Relaxed point defects in Ge2S3 (P21/c)

Each is one defect in a periodic cell, named by the atoms that it adds and removes. Nearby atoms may have rearranged, and its site needn't be the most stable one. Unless it was free, the lattice is the bulk crystal's, which may come from another functional.

One Ge vacancy (Ge23S36), relaxed in r2SCAN:
59
Lattice="0 10.9021 0 -9.3618 0 6.4893 -6.0674 0 19.3881" pbc="T T T"
S -0.638 3.682 0.762
Ge -1.449 5.813 1.435
Ge -3.316 3.069 3.379
S -2.727 5.219 3.609
S -1.571 1.907 3.987
S -5.158 2.673 4.567
Ge -2.363 10.703 4.692
S -5.396 8.648 5.047
Ge -7.092 8.319 6.413
Ge -4.293 2.518 6.611
S -3.656 0.375 6.816
S -2.558 3.722 7.196
S -8.065 10.276 7.158
S -6.145 2.849 7.79
Ge -3.384 5.835 7.944
S -6.082 7.746 8.312
S -9.32 9.391 8.564
S -8.83 5.778 9.331
Ge -7.95 7.816 9.494
Ge -5.289 3.004 9.842
S -4.631 5.135 10.067
S -3.58 1.755 10.403
S -7.139 2.749 11.044
Ge -4.42 10.53 11.136
Ge -10.102 5.158 11.467
S -7.261 8.141 11.577
S -10.874 7.353 12.085
S -9.706 10.683 12.526
Ge -9.147 8.525 12.731
Ge -6.278 2.51 13.089
S -5.731 0.345 13.237
S -4.522 3.673 13.7
S -8.126 2.829 14.284
Ge -5.33 5.804 14.456
Ge -11.021 0.433 14.679
S -8.294 8.311 14.789
S -11.852 9.2 15.395
S -10.73 5.816 15.749
Ge -10.142 7.964 15.981
Ge -7.345 2.968 16.371
S -6.629 5.091 16.538
S -5.776 1.569 17.01
S -9.264 2.9 17.466
Ge -11.983 5.104 17.899
S -9.308 8.088 18.05
Ge -6.696 10.501 18.057
S -12.856 7.208 18.635
S -11.798 10.603 18.986
Ge -11.164 8.471 19.226
Ge -8.463 2.501 19.518
S -8.146 0.339 19.687
S -10.279 2.956 20.731
Ge -13.135 0.314 21.126
S -10.35 8.318 21.298
S -13.99 9.075 21.707
S -12.693 5.803 22.348
Ge -12.246 7.996 22.431
Ge -14.037 4.997 24.408
S -14.848 7.136 25.094
